Relaxed surfaces of Fe2Ir (P4/mmm)

Miller indices refer to the conventional cell with roughly a = 3.0 Å, c = 8.8 Å. A slab's termination, or an adsorbate's site, needn't be the most stable one. Unless it was free, the lattice is the bulk crystal's, which may come from another functional.

A (103) slab (16 Fe and 8 Ir atoms, net moment 52.4 μB), relaxed in RPBE:
24
Lattice="2.9714 0 0 0 12.7322 0 0 0 20.8407" pbc="T T F"
Fe 0 4.257 7.077
Fe 1.486 2.133 7.221
Fe 0 8.54 7.215
Fe 0 0.052 7.259
Ir 1.486 6.398 7.381
Ir 1.486 10.684 7.428
Fe 0 2.116 9.209
Ir 1.486 4.241 9.219
Fe 1.486 0.101 9.317
Fe 0 6.456 9.436
Ir 1.486 8.614 9.452
Fe 0 10.782 9.478
Fe 0 0.12 11.363
Ir 1.486 2.288 11.389
Fe 0 4.446 11.405
Fe 1.486 10.801 11.524
Ir 1.486 6.661 11.621
Fe 0 8.786 11.632
Ir 1.486 0.218 13.413
Ir 1.486 4.504 13.46
Fe 0 2.362 13.626
Fe 1.486 8.769 13.619
Fe 0 10.85 13.582
Fe 0 6.645 13.764

A (103) slab with H added as an adsorbate (48 Fe, 1 H and 24 Ir atoms, net moment 157 μB), relaxed in RPBE with the first 36 atoms held:
73
Lattice="8.9141 0 0 0 12.7322 0 0 0 20.8407" pbc="T T F"
Fe 0 4.257 5.827
Fe 2.971 4.257 5.827
Fe 5.943 4.257 5.827
Fe 0 0.052 6.009
Fe 2.971 0.052 6.009
Fe 5.943 0.052 6.009
Fe 1.486 2.133 5.971
Fe 4.457 2.133 5.971
Fe 7.428 2.133 5.971
Fe 0 8.54 5.965
Fe 2.971 8.54 5.965
Fe 5.943 8.54 5.965
Ir 1.486 6.398 6.131
Ir 4.457 6.398 6.131
Ir 7.428 6.398 6.131
Ir 1.486 10.684 6.178
Ir 4.457 10.684 6.178
Ir 7.428 10.684 6.178
Fe 0 2.116 7.959
Fe 2.971 2.116 7.959
Fe 5.943 2.116 7.959
Ir 1.486 4.241 7.969
Ir 4.457 4.241 7.969
Ir 7.428 4.241 7.969
Fe 1.486 0.101 8.067
Fe 4.457 0.101 8.067
Fe 7.428 0.101 8.067
Fe 0 6.456 8.186
Fe 2.971 6.456 8.186
Fe 5.943 6.456 8.186
Ir 1.486 8.614 8.202
Ir 4.457 8.614 8.202
Ir 7.428 8.614 8.202
Fe 0 10.782 8.228
Fe 2.971 10.782 8.228
Fe 5.943 10.782 8.228
Fe 2.976 0.119 10.117
Fe 5.943 0.114 10.105
Fe 8.91 0.119 10.117
Ir 4.458 2.287 10.137
Ir 7.428 2.287 10.137
Fe 0.004 4.439 10.149
Fe 2.968 4.439 10.149
Ir 1.486 2.27 10.151
Fe 5.943 4.444 10.151
Fe 1.486 10.805 10.28
Fe 4.457 10.794 10.28
Fe 7.429 10.794 10.28
Ir 1.486 6.654 10.368
Ir 4.457 6.657 10.372
Ir 7.429 6.657 10.372
Fe 0.001 8.783 10.383
Fe 2.97 8.783 10.383
Fe 5.943 8.781 10.38
Ir 1.486 0.233 12.198
Ir 4.481 0.226 12.156
Ir 7.404 0.226 12.156
Ir 1.486 4.492 12.204
Ir 4.454 4.502 12.203
Ir 7.431 4.502 12.203
Fe 2.999 10.838 12.341
Fe 5.943 10.839 12.336
Fe 8.887 10.838 12.341
Fe 2.978 2.356 12.376
Fe 5.943 2.375 12.376
Fe 8.908 2.356 12.376
Fe 1.486 8.748 12.363
Fe 4.458 8.759 12.367
Fe 7.427 8.759 12.367
Fe 0.002 6.635 12.512
Fe 2.969 6.635 12.512
Fe 5.943 6.634 12.514
H 1.485 11.816 13.429

A (103) slab with H added as an adsorbate (48 Fe, 1 H and 24 Ir atoms, net moment 156.6 μB), relaxed in RPBE with the first 36 atoms held:
73
Lattice="8.9141 0 0 0 12.7322 0 0 0 20.8407" pbc="T T F"
Fe 0 4.257 5.827
Fe 2.971 4.257 5.827
Fe 5.943 4.257 5.827
Fe 0 0.052 6.009
Fe 2.971 0.052 6.009
Fe 5.943 0.052 6.009
Fe 1.486 2.133 5.971
Fe 4.457 2.133 5.971
Fe 7.428 2.133 5.971
Fe 0 8.54 5.965
Fe 2.971 8.54 5.965
Fe 5.943 8.54 5.965
Ir 1.486 6.398 6.131
Ir 4.457 6.398 6.131
Ir 7.428 6.398 6.131
Ir 1.486 10.684 6.178
Ir 4.457 10.684 6.178
Ir 7.428 10.684 6.178
Fe 0 2.116 7.959
Fe 2.971 2.116 7.959
Fe 5.943 2.116 7.959
Ir 1.486 4.241 7.969
Ir 4.457 4.241 7.969
Ir 7.428 4.241 7.969
Fe 1.486 0.101 8.067
Fe 4.457 0.101 8.067
Fe 7.428 0.101 8.067
Fe 0 6.456 8.186
Fe 2.971 6.456 8.186
Fe 5.943 6.456 8.186
Ir 1.486 8.614 8.202
Ir 4.457 8.614 8.202
Ir 7.428 8.614 8.202
Fe 0 10.782 8.228
Fe 2.971 10.782 8.228
Fe 5.943 10.782 8.228
Fe 2.973 0.123 10.111
Fe 5.943 0.121 10.108
Fe 8.913 0.123 10.111
Ir 1.486 2.289 10.138
Ir 4.462 2.293 10.14
Ir 7.423 2.293 10.14
Fe 2.974 4.447 10.141
Fe 8.912 4.447 10.141
Fe 5.943 4.464 10.16
Fe 1.486 10.803 10.276
Fe 4.455 10.799 10.276
Fe 7.43 10.799 10.276
Ir 1.486 6.65 10.352
Ir 4.444 6.671 10.396
Ir 7.442 6.671 10.396
Fe 0.01 8.79 10.381
Fe 2.962 8.79 10.381
Fe 5.943 8.783 10.379
Ir 1.486 0.22 12.159
Ir 4.463 0.221 12.158
Ir 7.422 0.221 12.158
Ir 1.486 4.477 12.189
Ir 4.437 4.511 12.204
Ir 7.449 4.511 12.204
Fe 0.004 10.855 12.33
Fe 2.967 10.855 12.33
Fe 5.943 10.853 12.332
Fe 2.974 2.356 12.373
Fe 5.943 2.376 12.377
Fe 8.911 2.356 12.373
Fe 1.486 8.756 12.381
Fe 4.458 8.772 12.37
Fe 7.427 8.772 12.37
Fe 5.943 6.639 12.518
Fe 0.015 6.661 12.55
Fe 2.956 6.661 12.55
H 1.486 7.365 13.457

A (103) slab with H added as an adsorbate (48 Fe, 1 H and 24 Ir atoms, net moment 157.1 μB), relaxed in RPBE with the first 36 atoms held:
73
Lattice="8.9141 0 0 0 12.7322 0 0 0 20.8407" pbc="T T F"
Fe 0 4.257 5.827
Fe 2.971 4.257 5.827
Fe 5.943 4.257 5.827
Fe 0 0.052 6.009
Fe 2.971 0.052 6.009
Fe 5.943 0.052 6.009
Fe 1.486 2.133 5.971
Fe 4.457 2.133 5.971
Fe 7.428 2.133 5.971
Fe 0 8.54 5.965
Fe 2.971 8.54 5.965
Fe 5.943 8.54 5.965
Ir 1.486 6.398 6.131
Ir 4.457 6.398 6.131
Ir 7.428 6.398 6.131
Ir 1.486 10.684 6.178
Ir 4.457 10.684 6.178
Ir 7.428 10.684 6.178
Fe 0 2.116 7.959
Fe 2.971 2.116 7.959
Fe 5.943 2.116 7.959
Ir 1.486 4.241 7.969
Ir 4.457 4.241 7.969
Ir 7.428 4.241 7.969
Fe 1.486 0.101 8.067
Fe 4.457 0.101 8.067
Fe 7.428 0.101 8.067
Fe 0 6.456 8.186
Fe 2.971 6.456 8.186
Fe 5.943 6.456 8.186
Ir 1.486 8.614 8.202
Ir 4.457 8.614 8.202
Ir 7.428 8.614 8.202
Fe 0 10.782 8.228
Fe 2.971 10.782 8.228
Fe 5.943 10.782 8.228
Fe 0 0.12 10.127
Fe 2.976 0.121 10.109
Fe 5.938 0.121 10.109
Ir 1.487 2.284 10.143
Ir 4.457 2.292 10.135
Ir 7.428 2.284 10.143
Fe 2.971 4.448 10.147
Fe 5.943 4.448 10.147
Fe 0 4.446 10.151
Fe 1.488 10.801 10.279
Fe 4.457 10.795 10.276
Fe 7.427 10.801 10.279
Ir 1.486 6.659 10.372
Ir 4.457 6.66 10.372
Ir 7.428 6.659 10.372
Fe 0 8.784 10.38
Fe 2.971 8.784 10.381
Fe 5.943 8.784 10.381
Ir 1.508 0.226 12.2
Ir 4.457 0.217 12.157
Ir 7.406 0.226 12.2
Ir 1.492 4.502 12.203
Ir 4.457 4.507 12.202
Ir 7.422 4.502 12.203
Fe 0 10.817 12.328
Fe 2.979 10.837 12.336
Fe 5.935 10.837 12.336
Fe 0 2.385 12.376
Fe 2.979 2.366 12.371
Fe 5.935 2.366 12.371
Fe 1.483 8.758 12.365
Fe 4.457 8.758 12.368
Fe 7.431 8.758 12.365
Fe 0 6.636 12.513
Fe 2.973 6.64 12.514
Fe 5.941 6.64 12.514
H 0 12.637 13.21

A (103) slab with CH3 added as an adsorbate (1 C, 48 Fe, 3 H and 24 Ir atoms, net moment 156.4 μB), relaxed in RPBE with the first 36 atoms held:
76
Lattice="8.9141 0 0 0 12.7322 0 0 0 20.8407" pbc="T T F"
Fe 0 4.257 5.827
Fe 2.971 4.257 5.827
Fe 5.943 4.257 5.827
Fe 0 0.052 6.009
Fe 2.971 0.052 6.009
Fe 5.943 0.052 6.009
Fe 1.486 2.133 5.971
Fe 4.457 2.133 5.971
Fe 7.428 2.133 5.971
Fe 0 8.54 5.965
Fe 2.971 8.54 5.965
Fe 5.943 8.54 5.965
Ir 1.486 6.398 6.131
Ir 4.457 6.398 6.131
Ir 7.428 6.398 6.131
Ir 1.486 10.684 6.178
Ir 4.457 10.684 6.178
Ir 7.428 10.684 6.178
Fe 0 2.116 7.959
Fe 2.971 2.116 7.959
Fe 5.943 2.116 7.959
Ir 1.486 4.241 7.969
Ir 4.457 4.241 7.969
Ir 7.428 4.241 7.969
Fe 1.486 0.101 8.067
Fe 4.457 0.101 8.067
Fe 7.428 0.101 8.067
Fe 0 6.456 8.186
Fe 2.971 6.456 8.186
Fe 5.943 6.456 8.186
Ir 1.486 8.614 8.202
Ir 4.457 8.614 8.202
Ir 7.428 8.614 8.202
Fe 0 10.782 8.228
Fe 2.971 10.782 8.228
Fe 5.943 10.782 8.228
Fe 2.972 0.127 10.111
Fe 5.943 0.125 10.107
Fe 8.913 0.127 10.111
Ir 1.486 2.292 10.135
Ir 4.463 2.297 10.14
Ir 7.423 2.297 10.14
Fe 2.976 4.453 10.135
Fe 8.909 4.453 10.134
Fe 5.943 4.471 10.161
Fe 1.486 10.802 10.277
Fe 4.455 10.804 10.272
Fe 7.43 10.804 10.272
Ir 1.486 6.66 10.367
Ir 4.44 6.673 10.395
Ir 7.445 6.673 10.395
Fe 0.012 8.792 10.384
Fe 2.96 8.792 10.384
Fe 5.943 8.785 10.373
Ir 1.486 0.226 12.158
Ir 4.463 0.229 12.157
Ir 7.423 0.229 12.157
Ir 1.486 4.476 12.173
Ir 4.432 4.518 12.203
Ir 7.454 4.518 12.203
Fe 0 10.861 12.32
Fe 2.971 10.861 12.32
Fe 5.943 10.864 12.327
Fe 2.974 2.362 12.371
Fe 5.943 2.387 12.376
Fe 8.911 2.362 12.371
Fe 1.486 8.742 12.414
Fe 4.467 8.785 12.355
Fe 7.418 8.785 12.355
Fe 5.943 6.643 12.515
Fe 0.021 6.674 12.56
Fe 2.951 6.674 12.56
C 1.486 7.476 14.195
H 0.611 6.931 14.619
H 2.361 6.931 14.619
H 1.486 8.467 14.687

A (103) slab with CH3 added as an adsorbate (1 C, 48 Fe, 3 H and 24 Ir atoms, net moment 157 μB), relaxed in RPBE with the first 36 atoms held:
76
Lattice="8.9141 0 0 0 12.7322 0 0 0 20.8407" pbc="T T F"
Fe 0 4.257 5.827
Fe 2.971 4.257 5.827
Fe 5.943 4.257 5.827
Fe 0 0.052 6.009
Fe 2.971 0.052 6.009
Fe 5.943 0.052 6.009
Fe 1.486 2.133 5.971
Fe 4.457 2.133 5.971
Fe 7.428 2.133 5.971
Fe 0 8.54 5.965
Fe 2.971 8.54 5.965
Fe 5.943 8.54 5.965
Ir 1.486 6.398 6.131
Ir 4.457 6.398 6.131
Ir 7.428 6.398 6.131
Ir 1.486 10.684 6.178
Ir 4.457 10.684 6.178
Ir 7.428 10.684 6.178
Fe 0 2.116 7.959
Fe 2.971 2.116 7.959
Fe 5.943 2.116 7.959
Ir 1.486 4.241 7.969
Ir 4.457 4.241 7.969
Ir 7.428 4.241 7.969
Fe 1.486 0.101 8.067
Fe 4.457 0.101 8.067
Fe 7.428 0.101 8.067
Fe 0 6.456 8.186
Fe 2.971 6.456 8.186
Fe 5.943 6.456 8.186
Ir 1.486 8.614 8.202
Ir 4.457 8.614 8.202
Ir 7.428 8.614 8.202
Fe 0 10.782 8.228
Fe 2.971 10.782 8.228
Fe 5.943 10.782 8.228
Fe 0.007 0.123 10.11
Fe 2.965 0.122 10.11
Fe 5.943 0.117 10.109
Ir 4.455 2.282 10.136
Ir 7.43 2.282 10.136
Fe 5.943 4.443 10.138
Ir 1.486 2.319 10.167
Fe 2.973 4.457 10.167
Fe 8.913 4.457 10.167
Fe 1.486 10.796 10.272
Fe 4.455 10.795 10.273
Fe 7.43 10.795 10.273
Ir 1.486 6.631 10.392
Ir 4.464 6.659 10.367
Ir 7.421 6.659 10.367
Fe 0.002 8.776 10.377
Fe 2.969 8.776 10.377
Fe 5.943 8.786 10.384
Ir 1.486 0.21 12.161
Ir 4.456 0.193 12.158
Ir 7.43 0.194 12.158
Ir 4.496 4.474 12.201
Ir 7.389 4.474 12.201
Ir 1.486 4.445 12.299
Fe 1.486 8.769 12.349
Fe 0.004 10.841 12.333
Fe 2.968 10.841 12.333
Fe 5.943 10.839 12.338
Fe 2.992 2.341 12.376
Fe 5.943 2.322 12.373
Fe 8.893 2.341 12.376
Fe 4.448 8.759 12.369
Fe 7.438 8.759 12.369
Fe 3.005 6.64 12.503
Fe 5.943 6.645 12.513
Fe 8.88 6.64 12.503
C 1.485 5.467 14.204
H 0.598 6.072 14.508
H 2.372 6.072 14.509
H 1.485 4.599 14.881

A (103) slab with CH3 added as an adsorbate (1 C, 48 Fe, 3 H and 24 Ir atoms, net moment 156.6 μB), relaxed in RPBE with the first 36 atoms held:
76
Lattice="8.9141 0 0 0 12.7322 0 0 0 20.8407" pbc="T T F"
Fe 0 4.257 5.827
Fe 2.971 4.257 5.827
Fe 5.943 4.257 5.827
Fe 0 0.052 6.009
Fe 2.971 0.052 6.009
Fe 5.943 0.052 6.009
Fe 1.486 2.133 5.971
Fe 4.457 2.133 5.971
Fe 7.428 2.133 5.971
Fe 0 8.54 5.965
Fe 2.971 8.54 5.965
Fe 5.943 8.54 5.965
Ir 1.486 6.398 6.131
Ir 4.457 6.398 6.131
Ir 7.428 6.398 6.131
Ir 1.486 10.684 6.178
Ir 4.457 10.684 6.178
Ir 7.428 10.684 6.178
Fe 0 2.116 7.959
Fe 2.971 2.116 7.959
Fe 5.943 2.116 7.959
Ir 1.486 4.241 7.969
Ir 4.457 4.241 7.969
Ir 7.428 4.241 7.969
Fe 1.486 0.101 8.067
Fe 4.457 0.101 8.067
Fe 7.428 0.101 8.067
Fe 0 6.456 8.186
Fe 2.971 6.456 8.186
Fe 5.943 6.456 8.186
Ir 1.486 8.614 8.202
Ir 4.457 8.614 8.202
Ir 7.428 8.614 8.202
Fe 0 10.782 8.228
Fe 2.971 10.782 8.228
Fe 5.943 10.782 8.228
Fe 0 0.127 10.109
Fe 2.974 0.123 10.108
Fe 5.941 0.123 10.108
Ir 1.487 2.293 10.136
Ir 4.457 2.292 10.139
Ir 7.427 2.293 10.136
Fe 0 4.452 10.146
Fe 2.972 4.456 10.151
Fe 5.942 4.456 10.15
Fe 1.487 10.801 10.278
Fe 4.457 10.797 10.275
Fe 7.428 10.801 10.279
Ir 1.481 6.669 10.372
Ir 4.458 6.673 10.368
Ir 7.433 6.669 10.371
Fe 0.001 8.79 10.378
Fe 2.96 8.791 10.393
Fe 5.955 8.792 10.393
Ir 1.495 0.233 12.155
Ir 4.457 0.219 12.159
Ir 7.42 0.233 12.155
Ir 1.481 4.51 12.198
Ir 4.458 4.497 12.205
Ir 7.434 4.509 12.197
Fe 2.967 10.848 12.332
Fe 5.948 10.848 12.333
Fe 0 10.899 12.313
Fe 0 2.371 12.368
Fe 2.974 2.369 12.376
Fe 5.94 2.369 12.376
Fe 1.459 8.756 12.417
Fe 4.457 8.773 12.364
Fe 7.459 8.756 12.419
Fe 2.984 6.638 12.495
Fe 5.931 6.638 12.496
Fe 8.913 6.668 12.553
C 0.003 8.222 14.116
H 0.886 8.803 14.479
H 8.042 8.811 14.484
H 0.002 7.293 14.722

A (103) slab (48 Fe and 24 Ir atoms, net moment 156.9 μB), relaxed in RPBE with the first 36 atoms held:
72
Lattice="8.9141 0 0 0 12.7322 0 0 0 20.8407" pbc="T T F"
Fe 0 4.257 5.827
Fe 2.971 4.257 5.827
Fe 5.943 4.257 5.827
Fe 0 0.052 6.009
Fe 2.971 0.052 6.009
Fe 5.943 0.052 6.009
Fe 1.486 2.133 5.971
Fe 4.457 2.133 5.971
Fe 7.428 2.133 5.971
Fe 0 8.54 5.965
Fe 2.971 8.54 5.965
Fe 5.943 8.54 5.965
Ir 1.486 6.398 6.131
Ir 4.457 6.398 6.131
Ir 7.428 6.398 6.131
Ir 1.486 10.684 6.178
Ir 4.457 10.684 6.178
Ir 7.428 10.684 6.178
Fe 0 2.116 7.959
Fe 2.971 2.116 7.959
Fe 5.943 2.116 7.959
Ir 1.486 4.241 7.969
Ir 4.457 4.241 7.969
Ir 7.428 4.241 7.969
Fe 1.486 0.101 8.067
Fe 4.457 0.101 8.067
Fe 7.428 0.101 8.067
Fe 0 6.456 8.186
Fe 2.971 6.456 8.186
Fe 5.943 6.456 8.186
Ir 1.486 8.614 8.202
Ir 4.457 8.614 8.202
Ir 7.428 8.614 8.202
Fe 0 10.782 8.228
Fe 2.971 10.782 8.228
Fe 5.943 10.782 8.228
Fe 0 0.122 10.111
Fe 2.972 0.122 10.111
Fe 5.943 0.122 10.111
Ir 1.486 2.29 10.139
Ir 4.457 2.29 10.139
Ir 7.428 2.29 10.139
Fe 0 4.45 10.152
Fe 2.972 4.45 10.152
Fe 5.943 4.45 10.152
Fe 1.487 10.802 10.274
Fe 4.457 10.802 10.274
Fe 7.427 10.802 10.274
Ir 1.486 6.664 10.374
Ir 4.457 6.664 10.374
Ir 7.428 6.664 10.374
Fe 0 8.787 10.383
Fe 2.971 8.787 10.383
Fe 5.943 8.787 10.383
Ir 1.486 0.221 12.159
Ir 4.457 0.221 12.159
Ir 7.428 0.221 12.159
Ir 1.486 4.503 12.206
Ir 4.457 4.504 12.206
Ir 7.429 4.503 12.206
Fe 0 10.856 12.332
Fe 2.971 10.855 12.334
Fe 5.943 10.855 12.334
Fe 0 2.364 12.373
Fe 2.972 2.364 12.373
Fe 5.943 2.364 12.373
Fe 1.485 8.773 12.37
Fe 4.457 8.772 12.369
Fe 7.429 8.773 12.37
Fe 0 6.645 12.513
Fe 2.971 6.645 12.513
Fe 5.943 6.645 12.513
